Relaxed structures from a DFT study of these cases:
- a Ga vacancy with added 3 H near the interface of amorphous Al2O3 on amorphous InGaZnO4
- a Ga vacancy near the interface of amorphous Al2O3 on amorphous InGaZnO4

They can include metastable forms and reference structures, such as a clean host or a free molecule. Learned potentials proposed many of the starting structures, and made any amorphous part.

A periodic cell (Al52Ga19In20O158Zn20, charge -2, net moment 1 μB), relaxed in r2SCAN:
269
Lattice="11 0 0 0 11 0 0 0 25.6374" pbc="T T T"
O 7.579 9.48 0.247
Ga 8.277 3.744 0.3
O 0.272 9.907 0.253
In 2.56 3.937 0.492
Zn 6.854 0.237 0.589
Zn 3.59 0.511 0.672
O 5.715 7.189 0.683
Ga 5.688 5.295 1.096
O 8.956 5.325 1.069
In 10.938 6.124 1.135
In 3.571 7.505 1.097
O 1.375 7.699 1.122
In 9.41 9.078 1.105
O 5.866 3.219 1.186
O 3.83 5.383 1.311
O 3.357 9.745 1.545
O 3.07 2.191 1.606
O 9.04 2.653 1.598
Zn 10.949 2.864 1.648
O 0.399 0.949 1.737
Zn 1.489 9.626 1.842
O 5.632 0.305 2.139
O 0.896 4.451 2.179
O 9.703 7.49 2.546
Ga 5.823 2.063 2.567
O 8.875 10.473 2.645
O 6.402 5.543 2.885
Zn 8.458 5.768 2.937
Ga 10.452 0.267 3.149
O 4.352 7.705 3.113
Ga 2.885 1.98 3.404
In 4.407 9.887 3.397
Zn 8.825 2.799 3.514
O 0.5 9.694 3.54
O 1.179 6.704 3.715
O 7.151 1.918 3.851
O 4.626 2.638 3.884
Zn 5.031 4.655 4.03
Ga 1.363 4.84 3.956
Ga 10.829 7.929 3.963
O 2.958 0.286 4.052
O 9.277 4.504 4.229
O 1.68 2.95 4.344
In 6.108 7.34 4.299
O 6.202 9.417 4.331
O 10.074 1.482 4.441
Zn 2.978 7.106 4.373
In 7.646 10.898 4.445
O 3.23 5.148 4.564
O 7.979 6.907 5.055
Zn 1.731 10.15 5.068
O 3.129 8.835 5.214
Ga 5.722 2.309 5.522
O 6.197 4.122 5.546
Zn 0.07 2.744 5.627
O 0.79 4.789 5.83
O 10.726 8.023 5.755
O 8.978 10.124 5.848
In 8.281 4.972 5.965
O 6.587 0.806 6.09
O 5.136 6.788 6.118
In 2.741 3.896 6.287
O 4.112 2.213 6.549
Zn 0.322 6.425 6.699
In 8.782 8.19 6.705
O 1.044 10.604 6.831
In 4.055 8.305 7.007
O 1.427 2.422 7.126
O 9.698 2.462 7.126
In 9.979 0.339 7.198
Zn 2.77 0.825 7.29
Zn 5.652 5.324 7.383
O 9.455 6.207 7.392
O 1.868 7.497 7.594
O 4.141 10.342 7.679
O 7.463 4.391 7.791
O 6.991 8.745 7.764
O 3.938 4.496 7.898
Ga 0.987 9.103 7.946
In 6.311 10.797 7.898
Ga 4.374 2.762 8.475
O 10.236 8.883 8.498
O 8.342 0.302 8.557
O 6.011 1.884 8.632
In 8.04 2.514 8.567
In 0.24 3.016 8.775
Zn 8.572 5.471 9.061
O 4.283 8.066 9.093
O 3.164 1.501 9.186
O 10.869 0.934 9.26
O 6.011 5.921 9.32
Zn 2.324 7.164 9.472
O 1.99 9.651 9.456
In 6.455 7.965 9.614
O 9.46 3.774 9.668
Ga 3.89 9.809 9.679
Zn 1.607 0.465 9.958
O 1.626 3.946 9.986
O 5.67 10.372 10.017
Ga 10.054 7.917 10.129
O 8.412 7.043 10.201
O 4.595 3.396 10.35
O 0.534 6.869 10.375
In 9.312 0.195 10.531
Ga 4.815 5.21 10.485
Zn 5.897 1.471 10.573
O 7.865 1.756 10.701
O 3.288 6.296 10.852
Ga 2.872 2.909 10.991
O 9.745 9.328 11.339
O 2 1.402 11.544
In 1.238 5.298 11.665
O 6.108 8.186 11.71
O 3.649 9.361 11.702
In 9.078 3.059 11.766
Ga 4.382 7.431 12.024
O 5.081 1.168 12.222
O 5.426 5.765 12.204
Zn 7.417 6.567 12.217
Zn 5.491 10.164 12.287
O 10.095 1.037 12.372
O 10.863 3.783 12.352
O 2.843 4.053 12.468
O 8.031 4.714 12.468
Ga 0.866 1.262 12.932
Ga 9.902 8.916 13.165
Ga 2.447 9.175 13.231
O 8.701 7.501 13.403
O 0.697 8.325 13.352
Zn 4.324 4.62 13.505
O 3.331 7.464 13.481
Ga 6.048 1.703 13.69
O 7.916 2.211 13.724
O 0.717 5.635 13.702
O 1.605 10.795 13.768
O 6.417 10.691 13.912
O 5.883 3.601 13.957
Al 7.672 4.073 14.103
Al 0.021 4.066 14.162
O 0.719 2.394 14.337
Al 0.728 7.082 14.638
O 9.646 10.031 14.611
In 9.319 1.095 14.843
O 9.373 3.925 14.885
O 7.344 5.635 14.992
Al 8.547 6.967 15.111
O 3.159 9.312 15.073
O 4.077 5.644 15.246
Al 3.725 7.569 15.33
O 5.58 7.582 15.445
O 5.372 1.476 15.484
Al 1.95 10.496 15.518
O 10.256 7.382 15.551
Al 6.237 10.923 15.648
O 3.045 3.39 15.774
O 2.024 6.848 15.758
Al 5.75 5.827 15.892
O 0.686 4.283 15.993
Al 2.455 5.078 16.035
Al 1.363 2.536 16.066
O 8.139 8.36 16.188
Al 9.848 9.057 16.198
O 7.87 0.324 16.264
O 2.208 1.013 16.279
O 0.547 9.725 16.331
Al 4.612 2.812 16.388
O 10.478 1.945 16.53
Al 9.706 3.663 16.716
O 5.72 4.177 16.735
O 5.543 9.793 16.782
Al 6.519 8.219 16.881
O 7.993 2.88 17.247
O 8.92 5.176 17.295
O 3.869 7.722 17.349
O 6.578 6.396 17.47
Al 7.267 4.497 17.594
Al 7.857 1.23 17.78
O 2.48 5.233 17.824
Al 4.213 9.347 17.838
O 2.781 10.256 17.774
O 4.271 2.033 17.934
O 1.533 2.603 18.035
Al 1.052 9.655 18.024
Al 2.654 1.115 18.115
Al 2.654 6.91 18.32
O 10.1 9.153 18.367
O 10.351 3.555 18.517
Al 10.862 1.825 18.61
Al 1.131 4.329 18.642
O 1.314 8.022 18.558
O 6.453 0.591 18.65
O 6.755 8.566 18.683
O 0.812 0.222 18.819
O 9.28 0.885 18.773
O 0.131 5.804 18.921
Al 9.424 5.115 19.138
Al 7.189 6.843 19.141
Al 10.65 7.495 19.228
O 7.422 4.791 19.366
O 8.925 6.911 19.391
Al 5.101 1.586 19.461
O 4.557 9.39 19.644
Al 9.465 10.335 19.586
Al 6.376 10.02 19.757
O 3.318 0.965 19.889
O 3.401 6.779 19.937
O 1.876 4.247 20.337
O 0.437 1.93 20.434
O 5.929 6.459 20.375
O 5.963 2.856 20.461
O 7.99 10.196 20.483
Al 0.957 0.217 20.689
Al 4.811 7.81 20.732
Al 6.162 4.684 20.766
O 2.079 9.794 20.844
O 5.556 0.408 20.878
O 9.746 4.757 20.899
Al 3.753 10.544 20.909
Al 2.921 5.503 21.044
O 0.087 7.561 20.968
O 10.436 10.357 21.033
Al 1.277 3.014 21.466
O 6.168 8.833 21.485
O 4.352 4.623 21.642
Al 0.001 5.85 21.735
Al 1.655 8.197 21.75
Al 6.584 1.713 21.799
O 3.585 8.213 22.025
O 1.762 6.287 22.126
Al 7.587 9.644 22.107
O 8.264 2.361 22.231
O 7.19 4.879 22.302
Al 8.884 4.215 22.357
O 0.979 0.479 22.516
O 2.67 2.479 22.512
O 0.362 3.946 22.619
O 3.846 10.941 22.73
Al 10.595 10.247 22.837
Al 4.127 3.405 22.906
O 6.99 0.128 22.995
O 9.047 9.095 22.974
O 5.609 2.457 23.11
O 9.777 5.976 23.061
Al 2.45 0.861 23.298
O 0.755 8.872 23.27
Al 4.136 7.907 23.646
Al 6.581 5.764 23.713
O 5.027 6.447 23.658
Al 5.339 10.822 23.683
Al 9.269 7.485 23.756
Al 8.689 1.726 23.851
O 9.986 0.531 24.173
O 9.29 3.552 24.208
O 7.578 7.173 24.206
Al 0.082 3.916 24.319
O 5.352 9.134 24.264
O 4.049 3.501 24.68
O 2.815 8.037 24.77
O 2.145 0.527 24.962
Al 5.702 2.668 25.001
Al 1.035 8.398 25.009
O 5.165 0.835 25.137
O 6.678 4.605 25.098
O 7.482 1.949 25.156
O 0.988 5.129 25.198
O 10.251 7.674 25.229
Al 6.553 8.224 25.213
O 0.559 2.565 25.348
Al 0.439 0.732 25.503

A periodic cell (Al52Ga19In20O158Zn20, charge +3), relaxed in r2SCAN:
269
Lattice="11 0 0 0 11 0 0 0 25.6374" pbc="T T T"
O 7.572 9.482 0.23
Ga 8.303 3.739 0.289
O 0.276 9.921 0.254
In 2.59 3.948 0.502
Zn 6.941 0.256 0.641
O 5.697 7.188 0.636
Zn 3.549 0.52 0.662
Ga 5.711 5.307 1.047
In 9.413 9.083 1.036
O 8.995 5.308 1.066
In 10.963 6.14 1.141
In 3.586 7.507 1.073
O 1.401 7.717 1.142
O 5.867 3.235 1.157
O 3.86 5.373 1.361
O 3.128 2.183 1.643
O 9.099 2.635 1.574
Zn 10.994 2.903 1.621
O 3.349 9.82 1.624
O 0.454 0.984 1.751
Zn 1.474 9.636 1.831
O 0.954 4.468 2.175
O 5.843 0.264 2.352
Ga 5.776 2.101 2.525
O 9.655 7.537 2.524
O 8.823 10.592 2.467
O 6.429 5.572 2.837
Zn 8.474 5.807 2.9
Ga 10.395 0.309 3.065
O 4.338 7.705 3.086
Ga 2.858 1.989 3.425
Zn 8.852 2.869 3.456
O 0.415 9.73 3.494
In 4.302 9.884 3.494
O 1.055 6.714 3.731
O 7.152 2.104 3.776
O 4.605 2.691 3.871
Zn 4.981 4.704 3.866
Ga 1.346 4.871 3.953
Ga 10.738 7.986 3.955
In 7.402 10.909 4.077
O 9.424 4.526 4.195
Zn 2.881 7.126 4.207
O 2.961 0.374 4.266
In 6.083 7.325 4.26
O 1.689 3.006 4.369
O 10.124 1.456 4.484
O 6.04 9.396 4.515
O 3.236 5.205 4.563
O 7.985 6.898 4.965
Zn 1.606 10.149 5.014
O 2.98 8.815 5.124
Ga 5.804 2.433 5.397
O 6.223 4.246 5.451
O 8.747 10.039 5.492
Zn 0.141 2.931 5.612
O 10.715 8.165 5.771
O 6.702 0.943 5.905
O 0.87 4.873 5.887
In 8.362 4.987 5.882
O 5.188 6.82 6.148
In 2.817 3.989 6.291
In 9.821 0.501 6.445
O 4.231 2.338 6.569
In 8.713 8.207 6.56
Zn 0.36 6.534 6.663
O 0.891 10.724 6.744
In 3.909 8.241 6.88
Zn 2.792 0.869 6.989
O 9.804 2.579 7.039
O 1.576 2.486 7.148
Zn 5.77 5.27 7.174
O 9.473 6.277 7.294
O 4.283 10.34 7.31
In 6.439 10.767 7.527
O 1.788 7.635 7.599
O 7.506 4.41 7.725
O 7.09 8.794 7.806
Ga 0.853 9.245 7.878
O 4.068 4.539 7.978
O 8.481 0.375 8.113
In 8.121 2.516 8.443
Ga 4.459 2.554 8.475
O 6.128 1.742 8.613
In 0.287 2.979 8.737
O 10.193 9.023 8.679
Zn 8.714 5.498 8.925
O 3.352 1.08 9.049
O 4.233 8.201 8.978
Ga 3.938 10.139 9.188
O 2.034 9.689 9.345
O 6.07 5.854 9.521
In 6.317 8.011 9.548
O 10.989 1.104 9.584
O 9.481 3.784 9.613
Zn 2.27 7.562 9.569
Ga 4.395 5.163 9.742
In 9.409 10.861 9.931
Zn 1.692 0.468 10.046
O 1.738 3.843 9.976
O 8.447 7.039 10.125
O 5.613 10.277 10.1
O 4.541 3.354 10.247
Ga 10.08 7.906 10.245
O 0.569 6.869 10.388
Zn 6.174 1.229 10.522
O 8.109 1.472 10.548
O 3.295 6.286 10.729
Ga 2.97 2.922 11.132
Zn 7.186 6.001 11.372
O 9.88 9.411 11.362
In 1.167 5.192 11.534
In 9.093 2.909 11.64
O 5.996 7.561 11.597
O 2.254 1.33 11.665
O 3.515 9.265 11.812
Ga 4.209 7.453 11.908
O 5.217 1.301 12.185
Zn 5.014 10.398 12.153
O 10.926 3.452 12.281
O 8.024 4.627 12.303
O 2.825 4.147 12.477
O 10.199 0.82 12.761
Ga 0.956 1.44 12.936
Ga 10.574 9.905 13.059
O 0.682 8.335 13.3
Ga 2.417 9.073 13.309
O 0.496 5.582 13.486
O 3.372 7.28 13.496
Ga 5.93 2.095 13.636
O 7.793 2.256 13.659
O 1.376 10.71 13.796
O 5.797 3.91 13.884
Zn 3.932 4.476 13.906
Al 7.683 4.188 13.994
O 5.995 10.287 14.004
Al 0.005 3.999 14.073
O 6.165 7.984 14.055
O 6.889 9.066 14.118
O 1.005 2.55 14.321
Al 0.576 6.991 14.455
O 9.471 9.978 14.523
In 9.216 1.1 14.802
O 9.358 3.895 14.797
O 7.358 5.659 15.022
O 3.078 9.245 15.067
O 5.273 1.52 15.324
O 10.101 7.212 15.363
Al 3.543 7.494 15.358
O 5.585 7.653 15.429
O 4.072 5.708 15.46
O 1.866 6.761 15.607
Al 1.878 10.417 15.647
O 3.06 3.458 15.745
Al 6.059 10.99 15.726
Al 5.778 5.712 15.941
Al 9.8 8.933 15.892
O 0.609 4.28 16.014
Al 8.608 6.482 16.025
Al 1.333 2.511 16.074
Al 2.318 5.086 16.126
O 7.727 0.319 16.18
O 2.203 1.002 16.245
O 0.406 9.617 16.346
O 10.471 1.906 16.367
Al 4.551 2.779 16.438
O 8.229 8.233 16.414
Al 9.758 3.591 16.652
O 5.734 4.094 16.787
O 5.493 9.76 16.828
Al 6.594 8.305 17.041
O 8.05 2.783 17.206
O 8.869 5.146 17.167
O 3.839 7.669 17.282
O 6.598 6.45 17.414
O 2.665 10.156 17.634
Al 7.271 4.279 17.659
Al 7.861 1.134 17.774
O 4.236 1.923 17.912
O 2.445 5.224 17.865
Al 4.123 9.302 17.864
O 1.491 2.594 18.01
Al 2.572 1.032 18.136
Al 0.905 9.571 18.091
Al 2.69 6.873 18.401
O 10.274 3.511 18.479
O 6.439 0.545 18.632
O 1.334 7.941 18.568
O 9.302 0.806 18.729
Al 10.848 1.801 18.696
Al 1.113 4.303 18.698
O 10.18 9.102 18.654
O 0.852 0.228 18.803
O 6.787 8.543 18.779
O 0.079 5.744 18.906
Al 7.192 6.796 19.192
O 7.461 4.727 19.346
Al 9.43 5.045 19.264
Al 10.664 7.442 19.324
O 8.921 6.823 19.369
Al 5.068 1.511 19.48
O 4.524 9.33 19.626
Al 9.439 10.316 19.694
Al 6.35 9.988 19.842
O 3.297 0.865 19.869
O 3.448 6.729 19.975
O 0.442 1.936 20.441
O 5.96 2.799 20.442
O 1.875 4.237 20.359
O 5.933 6.386 20.364
O 7.956 10.253 20.553
Al 0.962 0.207 20.723
Al 6.128 4.616 20.808
Al 4.834 7.76 20.773
O 2.029 9.752 20.835
O 5.523 0.355 20.878
O 9.777 4.684 20.968
O 0.093 7.463 21.041
Al 3.721 10.451 20.962
Al 2.941 5.47 21.098
O 10.421 10.414 21.104
Al 1.299 2.991 21.505
O 6.191 8.792 21.46
O 4.373 4.569 21.645
Al 6.587 1.654 21.817
Al 1.645 8.179 21.793
Al 0.059 5.771 21.855
O 3.6 8.283 22.011
O 8.253 2.339 22.245
O 1.829 6.291 22.186
Al 7.581 9.624 22.165
O 7.178 4.855 22.3
Al 8.854 4.186 22.406
O 0.998 0.502 22.527
O 2.7 2.456 22.505
O 0.463 3.992 22.653
O 3.851 10.93 22.763
Al 4.141 3.372 22.928
Al 10.601 10.261 22.885
O 6.969 0.111 23.016
O 9.058 9.084 22.998
O 5.604 2.397 23.125
O 9.775 5.928 23.113
Al 2.466 0.86 23.315
O 0.769 8.886 23.285
O 5.022 6.458 23.569
Al 4.14 7.927 23.637
Al 6.575 5.776 23.699
Al 5.334 10.839 23.744
Al 9.278 7.464 23.764
Al 8.703 1.716 23.863
O 10.001 0.534 24.197
O 9.323 3.527 24.198
O 7.576 7.178 24.188
Al 0.107 3.939 24.341
O 5.357 9.136 24.253
O 4.067 3.491 24.693
O 2.831 8.059 24.776
O 2.144 0.521 24.97
Al 5.717 2.652 25.01
Al 1.049 8.408 25.015
O 6.701 4.619 25.082
O 5.195 0.818 25.235
O 7.5 1.955 25.17
O 1.017 5.151 25.215
O 10.278 7.667 25.226
Al 6.557 8.233 25.196
O 0.604 2.58 25.346
Al 0.446 0.751 25.509

A periodic cell (Al52Ga19In20O158Zn20, net moment 1 μB), relaxed in r2SCAN:
269
Lattice="11 0 0 0 11 0 0 0 25.6374" pbc="T T T"
O 7.577 9.487 0.229
Ga 8.271 3.733 0.321
O 0.272 9.931 0.27
In 2.56 3.937 0.499
O 5.705 7.188 0.649
Zn 6.912 0.247 0.651
Zn 3.559 0.504 0.663
Ga 5.69 5.303 1.073
O 8.972 5.295 1.095
In 10.943 6.14 1.143
In 3.574 7.503 1.063
O 1.386 7.715 1.117
In 9.408 9.085 1.07
O 5.872 3.215 1.182
O 3.835 5.378 1.31
O 3.115 2.177 1.615
O 9.05 2.617 1.601
Zn 10.943 2.887 1.648
O 3.355 9.78 1.579
O 0.419 0.978 1.774
Zn 1.484 9.621 1.845
O 0.921 4.448 2.148
O 5.793 0.251 2.302
O 9.656 7.506 2.519
O 8.827 10.555 2.524
Ga 5.784 2.066 2.554
O 6.401 5.527 2.856
Zn 8.457 5.773 2.957
Ga 10.406 0.269 3.122
O 4.338 7.676 3.067
Ga 2.847 1.948 3.396
Zn 8.826 2.797 3.502
O 0.421 9.682 3.491
In 4.325 9.844 3.461
O 1.101 6.683 3.659
O 7.135 2.01 3.833
O 4.591 2.622 3.887
Zn 5.002 4.642 3.947
Ga 1.336 4.838 3.927
Ga 10.767 7.92 3.944
O 2.923 0.294 4.144
O 9.37 4.469 4.218
Zn 2.93 7.054 4.248
In 7.471 10.873 4.214
O 1.637 2.949 4.3
In 6.074 7.294 4.283
O 6.09 9.36 4.426
O 10.08 1.403 4.527
O 3.209 5.114 4.516
O 7.964 6.823 4.986
Zn 1.63 10.084 5.018
O 3 8.763 5.114
Ga 5.753 2.336 5.467
O 6.187 4.155 5.496
Zn 0.074 2.873 5.567
O 8.837 10.039 5.598
O 10.694 8.026 5.735
O 0.824 4.822 5.83
In 8.335 4.908 5.942
O 6.644 0.841 5.995
O 5.042 6.756 6.062
In 2.742 3.862 6.237
O 4.17 2.215 6.566
In 8.747 8.164 6.615
In 9.868 0.483 6.664
Zn 0.34 6.452 6.721
O 0.908 10.63 6.729
In 3.856 8.19 6.939
Zn 2.745 0.773 7.048
O 9.694 2.617 7.015
O 1.48 2.372 7.054
Zn 5.683 5.278 7.221
O 9.456 6.182 7.345
O 4.183 10.258 7.338
O 1.748 7.602 7.619
O 7.001 8.655 7.694
In 6.396 10.69 7.683
O 7.431 4.351 7.754
O 3.928 4.434 7.854
Ga 0.839 9.225 7.945
O 8.445 0.33 8.252
Ga 4.399 2.517 8.486
In 8.026 2.457 8.494
O 10.124 8.907 8.545
O 6.062 1.719 8.68
In 0.222 3.067 8.657
Zn 8.578 5.419 8.963
O 3.347 1.008 9.057
O 4.084 8.184 9.074
O 10.968 1.03 9.168
O 5.7 5.922 9.152
Ga 3.88 10.09 9.273
In 6.24 7.906 9.488
O 1.923 9.701 9.452
O 9.369 3.722 9.637
O 1.591 4.203 9.622
Ga 4.09 5.149 9.603
Zn 2.092 7.531 9.622
O 5.738 10.194 9.806
Zn 1.628 0.621 9.987
O 4.423 3.424 10.15
O 8.292 6.966 10.092
Ga 9.946 7.837 10.116
In 9.471 10.997 10.147
O 0.433 6.861 10.442
Zn 6.125 0.979 10.588
O 8.031 1.467 10.668
O 3.139 6.247 10.768
O 9.59 9.244 11.276
In 1.202 5.025 11.467
O 2.227 1.462 11.568
Ga 3.632 2.625 11.6
O 5.9 7.577 11.598
In 8.96 3.028 11.654
Ga 4.085 7.434 11.843
Zn 7.504 6.439 11.89
O 3.823 9.351 11.903
O 10.572 0.483 12.134
O 5.104 1.609 12.079
O 10.85 3.438 12.279
O 7.992 4.701 12.412
O 2.909 4.012 12.541
Zn 5.743 9.427 12.759
Ga 1.039 1.325 12.916
Ga 10.491 9.757 12.856
O 8.251 7.69 13.238
O 0.789 8.447 13.238
Ga 2.586 9.237 13.326
O 0.582 5.556 13.442
O 3.363 7.35 13.489
O 7.542 8.766 13.509
O 7.91 2.197 13.628
Ga 5.991 1.79 13.696
O 5.847 3.696 13.936
O 1.666 10.823 13.874
Zn 4.053 4.405 13.951
O 6.128 10.857 13.952
Al 10.968 3.994 14.052
Al 7.628 4.118 14.058
O 0.678 2.351 14.361
Al 0.691 7.032 14.351
O 9.67 10.188 14.458
O 9.344 3.878 14.846
In 9.253 1.206 14.959
O 7.365 5.612 15.062
O 3.169 9.269 15.135
O 10.195 7.278 15.269
O 4.056 5.685 15.418
Al 3.69 7.528 15.355
O 5.331 1.62 15.542
O 5.584 7.617 15.485
O 1.911 6.815 15.579
Al 6.117 0.05 15.709
O 3.019 3.455 15.742
Al 1.963 10.455 15.677
Al 9.849 8.996 15.77
O 0.618 4.294 15.934
Al 5.763 5.867 15.935
Al 8.669 6.546 15.906
Al 1.319 2.545 16.083
Al 2.33 5.136 16.08
O 7.792 0.378 16.267
O 2.183 1.049 16.313
O 8.278 8.288 16.328
O 0.433 9.667 16.345
Al 4.557 2.879 16.505
O 10.471 1.971 16.569
Al 9.757 3.691 16.692
O 5.681 4.23 16.843
O 5.501 9.83 16.794
Al 6.564 8.312 16.864
O 8.029 2.931 17.216
O 8.961 5.281 17.153
O 3.807 7.693 17.342
O 6.709 6.431 17.451
Al 7.265 4.495 17.613
O 2.677 10.208 17.676
Al 7.83 1.276 17.808
O 2.389 5.275 17.839
Al 4.143 9.333 17.821
O 4.18 2.068 18.004
O 1.485 2.668 18.04
Al 0.897 9.626 18.087
Al 2.561 1.105 18.162
Al 2.645 6.918 18.4
O 10.284 3.616 18.512
O 6.409 0.639 18.645
Al 10.828 1.871 18.641
O 1.307 8.003 18.606
Al 1.104 4.359 18.728
O 6.752 8.608 18.673
O 10.179 9.18 18.693
O 0.826 0.282 18.809
O 9.255 0.925 18.791
O 0.096 5.815 19.016
Al 7.2 6.916 19.159
Al 9.421 5.118 19.293
O 7.504 4.756 19.356
O 8.917 6.901 19.432
Al 10.65 7.524 19.364
Al 5.043 1.584 19.503
O 4.517 9.381 19.618
Al 9.43 10.409 19.689
Al 6.336 10.044 19.769
O 3.262 0.914 19.913
O 3.426 6.758 19.975
O 5.937 6.437 20.326
O 0.427 1.99 20.435
O 1.892 4.267 20.379
O 5.96 2.849 20.471
O 7.934 10.272 20.518
Al 0.949 0.265 20.714
Al 4.819 7.801 20.731
Al 6.168 4.672 20.774
O 5.512 0.397 20.881
O 2.01 9.795 20.858
O 9.767 4.725 20.996
Al 3.71 10.488 20.952
Al 2.944 5.506 21.107
O 0.069 7.532 21.091
O 10.392 10.491 21.119
O 6.182 8.81 21.442
Al 1.299 3.018 21.506
O 4.383 4.619 21.658
Al 6.58 1.688 21.815
Al 1.637 8.221 21.802
Al 0.047 5.812 21.856
O 3.598 8.301 22.004
Al 7.57 9.646 22.127
O 1.816 6.324 22.189
O 8.248 2.364 22.255
O 7.177 4.891 22.307
Al 8.849 4.213 22.42
O 0.989 0.553 22.531
O 2.706 2.488 22.513
O 0.456 4.005 22.665
O 3.841 10.947 22.766
Al 4.15 3.406 22.926
Al 10.593 10.3 22.884
O 6.967 0.127 23.003
O 9.04 9.106 22.983
O 5.606 2.423 23.134
O 9.776 5.952 23.135
Al 2.463 0.889 23.318
O 0.763 8.935 23.3
O 5.012 6.472 23.602
Al 4.135 7.944 23.629
Al 6.562 5.783 23.716
Al 5.333 10.848 23.727
Al 9.264 7.493 23.762
Al 8.693 1.733 23.869
O 9.99 0.55 24.207
O 9.305 3.543 24.213
O 7.569 7.185 24.195
Al 0.088 3.947 24.347
O 5.357 9.147 24.252
O 4.058 3.497 24.695
O 2.82 8.072 24.76
O 2.136 0.542 24.974
Al 5.703 2.656 25.021
Al 1.037 8.425 25.019
O 6.678 4.617 25.095
O 5.183 0.824 25.213
O 7.488 1.956 25.172
O 0.999 5.161 25.211
O 10.257 7.691 25.227
Al 6.551 8.239 25.203
O 0.576 2.587 25.364
Al 0.44 0.756 25.53
